Relaxed surfaces of Re3NOs (P63mc)

Miller indices refer to the conventional cell with roughly a = 2.8 Å, c = 18.6 Å. A slab's termination, or an adsorbate's site, needn't be the most stable one. Unless it was free, the lattice is the bulk crystal's, which may come from another functional.

A (0001) slab (4 N, 4 Os and 12 Re atoms), relaxed in PBEsol with the first 10 atoms held:
20
Lattice="2.7871 0 0 0 4.8275 0 0 0 33.0515" pbc="T T F"
Os 1.394 0.805 13.033
Os 0 3.218 13.033
Re 0 1.609 15.133
Re 1.394 4.023 15.133
N 1.394 0.805 16.526
N 0 3.218 16.526
Re 0 1.609 17.959
Re 1.394 4.023 17.959
Re 1.394 0.805 20.066
Re 0 3.218 20.066
N 1.394 4.149 7.612
Re 0 3.201 8.627
Re 1.394 0.875 8.736
Re 1.394 4.033 10.795
Re 0 1.577 10.851
Os 0 1.633 22.303
Os 1.394 4.01 22.28
Re 1.394 0.792 24.422
Re 0 3.259 24.366
N 0 1.684 25.485

A (0001) slab (2 N, 2 Os and 6 Re atoms), relaxed in PBEsol with the first 5 atoms held:
10
Lattice="2.7871 0 0 -1.3936 2.4137 0 0 0 31.6187" pbc="T T F"
Os 1.394 0.805 11.601
Re 0 1.609 13.701
N 1.394 0.805 15.093
Re 0 1.609 16.526
Re 1.394 0.805 18.634
Re 1.394 0.805 7.282
Re 0 1.609 9.348
Os 0 1.609 20.865
Re 1.394 0.805 23.027
N 0 1.609 24.151
